Relaxed crystal structures

InN (Pm-3n), relaxed in r2SCAN+rVV10:
{"group": "Pm-3n", "cell": {"a": 6.106}, "sites": [["In", "6c", 0.25, 0, 0.5], ["N", "6d", 0.25, 0.5, 0]]}

AlP (P4/nmm), relaxed in r2SCAN+rVV10:
{"group": "P4/nmm", "origin": 2, "cell": {"a": 3.956, "c": 5.325}, "sites": [["Al", "2a", 0.75, 0.25, 0], ["P", "2c", 0.25, 0.25, 0.2573]]}

AlN (P4/nmm), relaxed in r2SCAN+rVV10:
{"group": "P4/nmm", "origin": 2, "cell": {"a": 3.596, "c": 3.608}, "sites": [["Al", "2a", 0.75, 0.25, 0], ["N", "2c", 0.25, 0.25, 0.1622]]}

GaN (P4/nmm), relaxed in r2SCAN+rVV10:
{"group": "P4/nmm", "origin": 2, "cell": {"a": 3.7, "c": 3.518}, "sites": [["Ga", "2a", 0.75, 0.25, 0], ["N", "2c", 0.25, 0.25, 0.1986]]}

InN (P4/nmm), relaxed in r2SCAN+rVV10:
{"group": "P4/nmm", "origin": 2, "cell": {"a": 4.129, "c": 3.489}, "sites": [["In", "2a", 0.75, 0.25, 0], ["N", "2c", 0.25, 0.25, 0.2332]]}
